Relaxed structures from a DFT study of CH4 adsorbed on Si-terminated NiSi2(111)

They can include metastable forms and reference structures, such as a clean host or a free molecule. Learned potentials proposed many of the starting structures, and made any amorphous part.

A slab (CH4Ni36Si72), relaxed in rev-vdW-DF2 with the first 54 atoms held:
113
Lattice="11.5344 0 0 -5.7672 9.9891 0 0 0 27.5" pbc="T T F"
Si 0 2.22 6
Si 3.845 2.22 6
Si 7.69 2.22 6
Si -1.922 5.55 6
Si 1.922 5.55 6
Si 5.767 5.55 6
Si -3.845 8.879 6
Si 0 8.879 6
Si 3.845 8.879 6
Ni 1.922 1.11 6.785
Ni 5.767 1.11 6.785
Ni 9.612 1.11 6.785
Ni 0 4.44 6.785
Ni 3.845 4.44 6.785
Ni 7.69 4.44 6.785
Ni -1.922 7.769 6.785
Ni 1.922 7.769 6.785
Ni 5.767 7.769 6.785
Si 0 0 7.57
Si 3.845 0 7.57
Si 7.69 0 7.57
Si -1.922 3.33 7.57
Si 1.922 3.33 7.57
Si 5.767 3.33 7.57
Si -3.845 6.659 7.57
Si 0 6.659 7.57
Si 3.845 6.659 7.57
Si 1.922 1.11 9.139
Si 5.767 1.11 9.139
Si 9.612 1.11 9.139
Si 0 4.44 9.139
Si 3.845 4.44 9.139
Si 7.69 4.44 9.139
Si -1.922 7.769 9.139
Si 1.922 7.769 9.139
Si 5.767 7.769 9.139
Ni 0 0 9.924
Ni 3.845 0 9.924
Ni 7.69 0 9.924
Ni -1.922 3.33 9.924
Ni 1.922 3.33 9.924
Ni 5.767 3.33 9.924
Ni -3.845 6.659 9.924
Ni 0 6.659 9.924
Ni 3.845 6.659 9.924
Si 0 2.22 10.709
Si 3.845 2.22 10.709
Si 7.69 2.22 10.709
Si -1.922 5.55 10.709
Si 1.922 5.55 10.709
Si 5.767 5.55 10.709
Si -3.845 8.879 10.709
Si 0 8.879 10.709
Si 3.845 8.879 10.709
Si -1.888 3.31 12.271
Si 1.956 3.31 12.271
Si 5.801 3.31 12.271
Si -3.811 6.64 12.271
Si 0.034 6.64 12.271
Si 3.879 6.64 12.271
Si -5.733 9.97 12.271
Si -1.889 9.97 12.271
Si 1.956 9.97 12.271
Ni 0.037 2.199 13.064
Ni 3.881 2.199 13.064
Ni 7.726 2.199 13.064
Ni -1.886 5.529 13.064
Ni 1.959 5.529 13.064
Ni 5.804 5.529 13.064
Ni -3.808 8.858 13.065
Ni 0.037 8.858 13.064
Ni 3.882 8.858 13.064
Si 1.962 1.088 13.851
Si 5.806 1.088 13.85
Si 9.651 1.088 13.851
Si 0.039 4.417 13.851
Si 3.884 4.417 13.851
Si 7.729 4.417 13.851
Si -1.883 7.747 13.851
Si 1.962 7.747 13.851
Si 5.806 7.747 13.851
Si 0.056 2.188 15.443
Si 3.9 2.188 15.443
Si 7.745 2.189 15.444
Si -1.867 5.518 15.443
Si 1.978 5.519 15.443
Si 5.822 5.518 15.443
Si -3.789 8.848 15.445
Si 0.055 8.848 15.442
Si 3.901 8.848 15.443
Ni 1.978 1.078 16.159
Ni 5.823 1.079 16.157
Ni 9.668 1.079 16.157
Ni 0.056 4.409 16.158
Ni 3.9 4.409 16.157
Ni 7.745 4.409 16.158
Ni -1.867 7.738 16.159
Ni 1.978 7.738 16.158
Ni 5.823 7.738 16.159
Si -1.866 3.299 16.882
Si 1.978 3.298 16.882
Si 5.821 3.299 16.881
Si -3.79 6.628 16.884
Si 0.055 6.628 16.883
Si 3.9 6.628 16.883
Si -5.713 9.958 16.884
Si -1.866 9.958 16.884
Si 1.978 9.957 16.88
H 7.775 2.738 19.594
H 6.761 1.351 20.099
H 8.547 1.229 20.17
C 7.69 1.901 20.298
H 7.676 2.287 21.324

A slab (CH4Ni36Si72), relaxed in rev-vdW-DF2 with the first 54 atoms held:
113
Lattice="11.5344 0 0 -5.7672 9.9891 0 0 0 27.5" pbc="T T F"
Si 0 2.22 6
Si 3.845 2.22 6
Si 7.69 2.22 6
Si -1.922 5.55 6
Si 1.922 5.55 6
Si 5.767 5.55 6
Si -3.845 8.879 6
Si 0 8.879 6
Si 3.845 8.879 6
Ni 1.922 1.11 6.785
Ni 5.767 1.11 6.785
Ni 9.612 1.11 6.785
Ni 0 4.44 6.785
Ni 3.845 4.44 6.785
Ni 7.69 4.44 6.785
Ni -1.922 7.769 6.785
Ni 1.922 7.769 6.785
Ni 5.767 7.769 6.785
Si 0 0 7.57
Si 3.845 0 7.57
Si 7.69 0 7.57
Si -1.922 3.33 7.57
Si 1.922 3.33 7.57
Si 5.767 3.33 7.57
Si -3.845 6.659 7.57
Si 0 6.659 7.57
Si 3.845 6.659 7.57
Si 1.922 1.11 9.139
Si 5.767 1.11 9.139
Si 9.612 1.11 9.139
Si 0 4.44 9.139
Si 3.845 4.44 9.139
Si 7.69 4.44 9.139
Si -1.922 7.769 9.139
Si 1.922 7.769 9.139
Si 5.767 7.769 9.139
Ni 0 0 9.924
Ni 3.845 0 9.924
Ni 7.69 0 9.924
Ni -1.922 3.33 9.924
Ni 1.922 3.33 9.924
Ni 5.767 3.33 9.924
Ni -3.845 6.659 9.924
Ni 0 6.659 9.924
Ni 3.845 6.659 9.924
Si 0 2.22 10.709
Si 3.845 2.22 10.709
Si 7.69 2.22 10.709
Si -1.922 5.55 10.709
Si 1.922 5.55 10.709
Si 5.767 5.55 10.709
Si -3.845 8.879 10.709
Si 0 8.879 10.709
Si 3.845 8.879 10.709
Si -1.888 3.31 12.271
Si 1.956 3.31 12.271
Si 5.801 3.31 12.271
Si -3.811 6.64 12.271
Si 0.034 6.639 12.271
Si 3.879 6.64 12.271
Si -5.733 9.969 12.271
Si -1.888 9.969 12.271
Si 1.957 9.969 12.271
Ni 0.037 2.199 13.064
Ni 3.882 2.199 13.064
Ni 7.726 2.198 13.064
Ni -1.886 5.528 13.064
Ni 1.959 5.528 13.065
Ni 5.804 5.528 13.064
Ni -3.808 8.858 13.064
Ni 0.037 8.858 13.064
Ni 3.882 8.858 13.065
Si -1.883 7.746 13.85
Si 1.962 1.087 13.851
Si 5.806 1.087 13.851
Si 9.651 1.087 13.851
Si 0.039 4.417 13.851
Si 3.884 4.417 13.851
Si 7.729 4.417 13.851
Si 1.962 7.747 13.851
Si 5.806 7.746 13.851
Si 0.056 2.188 15.443
Si 3.9 2.188 15.442
Si 7.745 2.188 15.443
Si -1.866 5.517 15.443
Si 1.978 5.517 15.445
Si 5.823 5.517 15.443
Si -3.79 8.847 15.444
Si 0.056 8.846 15.442
Si 3.901 8.847 15.443
Ni 1.978 1.078 16.157
Ni 5.823 1.078 16.158
Ni 9.668 1.078 16.158
Ni 0.056 4.407 16.159
Ni 3.901 4.407 16.159
Ni 7.745 4.407 16.158
Ni -1.866 7.737 16.156
Ni 1.978 7.737 16.159
Ni 5.823 7.737 16.158
Si -1.867 3.297 16.882
Si 1.978 3.297 16.884
Si 5.823 3.297 16.883
Si -3.789 6.626 16.881
Si 0.055 6.628 16.884
Si 3.901 6.627 16.884
Si -5.712 9.958 16.883
Si -1.866 9.957 16.878
Si 1.978 9.957 16.883
H -4.134 8.677 19.546
H -2.462 8.371 20.107
H 2.606 0.026 20.23
C -3.378 8.943 20.296
H -3.76 8.706 21.297

A slab (CH4Ni36Si72), relaxed in rev-vdW-DF2 with the first 54 atoms held:
113
Lattice="11.5344 0 0 -5.7672 9.9891 0 0 0 27.5" pbc="T T F"
Si 0 2.22 6
Si 3.845 2.22 6
Si 7.69 2.22 6
Si -1.922 5.55 6
Si 1.922 5.55 6
Si 5.767 5.55 6
Si -3.845 8.879 6
Si 0 8.879 6
Si 3.845 8.879 6
Ni 1.922 1.11 6.785
Ni 5.767 1.11 6.785
Ni 9.612 1.11 6.785
Ni 0 4.44 6.785
Ni 3.845 4.44 6.785
Ni 7.69 4.44 6.785
Ni -1.922 7.769 6.785
Ni 1.922 7.769 6.785
Ni 5.767 7.769 6.785
Si 0 0 7.57
Si 3.845 0 7.57
Si 7.69 0 7.57
Si -1.922 3.33 7.57
Si 1.922 3.33 7.57
Si 5.767 3.33 7.57
Si -3.845 6.659 7.57
Si 0 6.659 7.57
Si 3.845 6.659 7.57
Si 1.922 1.11 9.139
Si 5.767 1.11 9.139
Si 9.612 1.11 9.139
Si 0 4.44 9.139
Si 3.845 4.44 9.139
Si 7.69 4.44 9.139
Si -1.922 7.769 9.139
Si 1.922 7.769 9.139
Si 5.767 7.769 9.139
Ni 0 0 9.924
Ni 3.845 0 9.924
Ni 7.69 0 9.924
Ni -1.922 3.33 9.924
Ni 1.922 3.33 9.924
Ni 5.767 3.33 9.924
Ni -3.845 6.659 9.924
Ni 0 6.659 9.924
Ni 3.845 6.659 9.924
Si 0 2.22 10.709
Si 3.845 2.22 10.709
Si 7.69 2.22 10.709
Si -1.922 5.55 10.709
Si 1.922 5.55 10.709
Si 5.767 5.55 10.709
Si -3.845 8.879 10.709
Si 0 8.879 10.709
Si 3.845 8.879 10.709
Si -1.888 3.31 12.271
Si 1.957 3.31 12.271
Si 5.802 3.31 12.271
Si -3.811 6.64 12.271
Si 0.034 6.64 12.271
Si 3.879 6.64 12.271
Si -5.733 9.969 12.271
Si -1.888 9.97 12.271
Si 1.957 9.97 12.271
Ni 0.037 2.198 13.064
Ni 3.882 2.199 13.064
Ni 7.727 2.199 13.065
Ni -1.886 5.528 13.064
Ni 1.959 5.528 13.064
Ni 5.804 5.528 13.064
Ni -3.808 8.858 13.064
Ni 0.037 8.858 13.064
Ni 3.882 8.858 13.064
Si 1.962 1.087 13.851
Si 5.807 1.087 13.851
Si 9.652 1.087 13.851
Si 0.039 4.417 13.85
Si 3.884 4.417 13.851
Si 7.729 4.417 13.851
Si -1.883 7.747 13.851
Si 1.962 7.747 13.85
Si 5.807 7.747 13.851
Si 0.055 2.188 15.443
Si 3.901 2.188 15.443
Si 7.745 2.188 15.445
Si -1.867 5.517 15.442
Si 1.979 5.517 15.444
Si 5.823 5.518 15.443
Si -3.789 8.847 15.443
Si 0.056 8.848 15.442
Si 3.9 8.848 15.443
Ni 1.978 1.077 16.158
Ni 5.823 1.078 16.159
Ni 9.668 1.078 16.159
Ni 0.056 4.407 16.157
Ni 3.901 4.407 16.158
Ni 7.746 4.407 16.159
Ni -1.867 7.737 16.158
Ni 1.978 7.737 16.157
Ni 5.824 7.738 16.158
Si -1.866 3.298 16.884
Si 1.978 3.296 16.882
Si 5.823 3.298 16.884
Si -3.789 6.628 16.883
Si 0.055 6.628 16.879
Si 3.902 6.628 16.882
Si -5.711 9.957 16.882
Si -1.867 9.957 16.883
Si 1.978 9.956 16.884
H 2.4 5.359 19.57
H 0.728 5.025 20.116
H 1.381 6.691 20.196
C 1.626 5.627 20.3
H 1.998 5.433 21.313

A slab (CH4Ni36Si72), relaxed in rev-vdW-DF2 with the first 54 atoms held:
113
Lattice="11.5344 0 0 -5.7672 9.9891 0 0 0 27.5" pbc="T T F"
Si 0 2.22 6
Si 3.845 2.22 6
Si 7.69 2.22 6
Si -1.922 5.55 6
Si 1.922 5.55 6
Si 5.767 5.55 6
Si -3.845 8.879 6
Si 0 8.879 6
Si 3.845 8.879 6
Ni 1.922 1.11 6.785
Ni 5.767 1.11 6.785
Ni 9.612 1.11 6.785
Ni 0 4.44 6.785
Ni 3.845 4.44 6.785
Ni 7.69 4.44 6.785
Ni -1.922 7.769 6.785
Ni 1.922 7.769 6.785
Ni 5.767 7.769 6.785
Si 0 0 7.57
Si 3.845 0 7.57
Si 7.69 0 7.57
Si -1.922 3.33 7.57
Si 1.922 3.33 7.57
Si 5.767 3.33 7.57
Si -3.845 6.659 7.57
Si 0 6.659 7.57
Si 3.845 6.659 7.57
Si 1.922 1.11 9.139
Si 5.767 1.11 9.139
Si 9.612 1.11 9.139
Si 0 4.44 9.139
Si 3.845 4.44 9.139
Si 7.69 4.44 9.139
Si -1.922 7.769 9.139
Si 1.922 7.769 9.139
Si 5.767 7.769 9.139
Ni 0 0 9.924
Ni 3.845 0 9.924
Ni 7.69 0 9.924
Ni -1.922 3.33 9.924
Ni 1.922 3.33 9.924
Ni 5.767 3.33 9.924
Ni -3.845 6.659 9.924
Ni 0 6.659 9.924
Ni 3.845 6.659 9.924
Si 0 2.22 10.709
Si 3.845 2.22 10.709
Si 7.69 2.22 10.709
Si -1.922 5.55 10.709
Si 1.922 5.55 10.709
Si 5.767 5.55 10.709
Si -3.845 8.879 10.709
Si 0 8.879 10.709
Si 3.845 8.879 10.709
Si -1.888 3.31 12.271
Si 1.957 3.31 12.271
Si 5.801 3.31 12.271
Si -3.811 6.64 12.271
Si 0.034 6.64 12.271
Si 3.879 6.64 12.271
Si -5.733 9.97 12.271
Si -1.888 9.969 12.271
Si 1.957 9.969 12.271
Ni 0.037 2.199 13.064
Ni 3.882 2.199 13.064
Ni 7.727 2.199 13.064
Ni -1.885 5.528 13.064
Ni 1.959 5.528 13.065
Ni 5.804 5.528 13.064
Ni -3.808 8.858 13.064
Ni 0.037 8.858 13.064
Ni 3.882 8.858 13.064
Si 1.962 1.087 13.851
Si 5.807 1.087 13.851
Si 9.651 1.087 13.851
Si 0.039 4.417 13.851
Si 3.884 4.417 13.851
Si 7.729 4.417 13.851
Si -1.883 7.747 13.85
Si 1.962 7.747 13.851
Si 5.806 7.747 13.85
Si 0.056 2.188 15.443
Si 3.901 2.188 15.443
Si 7.745 2.188 15.443
Si -1.866 5.517 15.442
Si 1.978 5.518 15.445
Si 5.822 5.517 15.442
Si -3.789 8.848 15.444
Si 0.056 8.847 15.443
Si 3.9 8.847 15.443
Ni 1.978 1.078 16.158
Ni 5.824 1.078 16.157
Ni 9.668 1.078 16.158
Ni 0.056 4.407 16.159
Ni 3.901 4.407 16.159
Ni 7.746 4.407 16.158
Ni -1.866 7.737 16.156
Ni 1.978 7.737 16.159
Ni 5.823 7.737 16.157
Si -1.867 3.298 16.883
Si 1.978 3.297 16.884
Si 5.823 3.298 16.883
Si -3.789 6.627 16.878
Si 0.055 6.628 16.884
Si 3.902 6.628 16.884
Si -5.713 9.958 16.882
Si -1.865 9.958 16.881
Si 1.978 9.957 16.882
H -3.728 9.281 19.557
H 6.857 7.872 20.121
H -2.887 7.825 20.172
C -3.77 8.465 20.289
H -3.788 8.885 21.302

A slab (CH4Ni36Si72), relaxed in rev-vdW-DF2 with the first 54 atoms held:
113
Lattice="11.5344 0 0 -5.7672 9.9891 0 0 0 27.5" pbc="T T F"
Si 0 2.22 6
Si 3.845 2.22 6
Si 7.69 2.22 6
Si -1.922 5.55 6
Si 1.922 5.55 6
Si 5.767 5.55 6
Si -3.845 8.879 6
Si 0 8.879 6
Si 3.845 8.879 6
Ni 1.922 1.11 6.785
Ni 5.767 1.11 6.785
Ni 9.612 1.11 6.785
Ni 0 4.44 6.785
Ni 3.845 4.44 6.785
Ni 7.69 4.44 6.785
Ni -1.922 7.769 6.785
Ni 1.922 7.769 6.785
Ni 5.767 7.769 6.785
Si 0 0 7.57
Si 3.845 0 7.57
Si 7.69 0 7.57
Si -1.922 3.33 7.57
Si 1.922 3.33 7.57
Si 5.767 3.33 7.57
Si -3.845 6.659 7.57
Si 0 6.659 7.57
Si 3.845 6.659 7.57
Si 1.922 1.11 9.139
Si 5.767 1.11 9.139
Si 9.612 1.11 9.139
Si 0 4.44 9.139
Si 3.845 4.44 9.139
Si 7.69 4.44 9.139
Si -1.922 7.769 9.139
Si 1.922 7.769 9.139
Si 5.767 7.769 9.139
Ni 0 0 9.924
Ni 3.845 0 9.924
Ni 7.69 0 9.924
Ni -1.922 3.33 9.924
Ni 1.922 3.33 9.924
Ni 5.767 3.33 9.924
Ni -3.845 6.659 9.924
Ni 0 6.659 9.924
Ni 3.845 6.659 9.924
Si 0 2.22 10.709
Si 3.845 2.22 10.709
Si 7.69 2.22 10.709
Si -1.922 5.55 10.709
Si 1.922 5.55 10.709
Si 5.767 5.55 10.709
Si -3.845 8.879 10.709
Si 0 8.879 10.709
Si 3.845 8.879 10.709
Si -1.888 3.31 12.271
Si 1.957 3.31 12.271
Si 5.802 3.31 12.271
Si -3.81 6.64 12.271
Si 0.035 6.64 12.271
Si 3.88 6.639 12.271
Si -5.733 9.969 12.271
Si -1.888 9.969 12.271
Si 1.957 9.969 12.271
Ni 0.038 2.198 13.064
Ni 3.882 2.198 13.065
Ni 7.727 2.199 13.065
Ni -1.885 5.528 13.064
Ni 1.96 5.528 13.064
Ni 5.805 5.528 13.065
Ni -3.807 8.858 13.065
Ni 0.038 8.858 13.064
Ni 3.882 8.858 13.064
Si 0.04 4.417 13.849
Si 1.962 1.087 13.851
Si 5.807 1.087 13.851
Si 9.652 1.087 13.851
Si 3.885 4.417 13.851
Si 7.729 4.417 13.851
Si -1.882 7.747 13.85
Si 1.962 7.746 13.85
Si 5.807 7.746 13.851
Si 0.057 2.187 15.442
Si 3.901 2.188 15.445
Si 7.746 2.188 15.443
Si -1.867 5.517 15.444
Si 1.98 5.517 15.441
Si 5.824 5.517 15.444
Si -3.788 8.847 15.443
Si 0.056 8.848 15.442
Si 3.902 8.847 15.443
Ni 1.979 1.077 16.159
Ni 5.824 1.078 16.159
Ni 9.669 1.077 16.158
Ni 0.057 4.407 16.155
Ni 3.902 4.407 16.159
Ni 7.747 4.407 16.159
Ni -1.865 7.737 16.157
Ni 1.98 7.737 16.157
Ni 5.824 7.737 16.158
Si -1.865 3.296 16.881
Si 1.978 3.298 16.884
Si 5.824 3.298 16.884
Si -3.789 6.628 16.884
Si 0.058 6.628 16.876
Si 3.901 6.627 16.883
Si -5.711 9.957 16.882
Si -1.866 9.956 16.884
Si 1.979 9.957 16.883
H -2.066 5.339 19.553
H -0.38 5.034 20.078
H -1.089 6.673 20.243
C -1.297 5.597 20.294
H -1.658 5.341 21.297
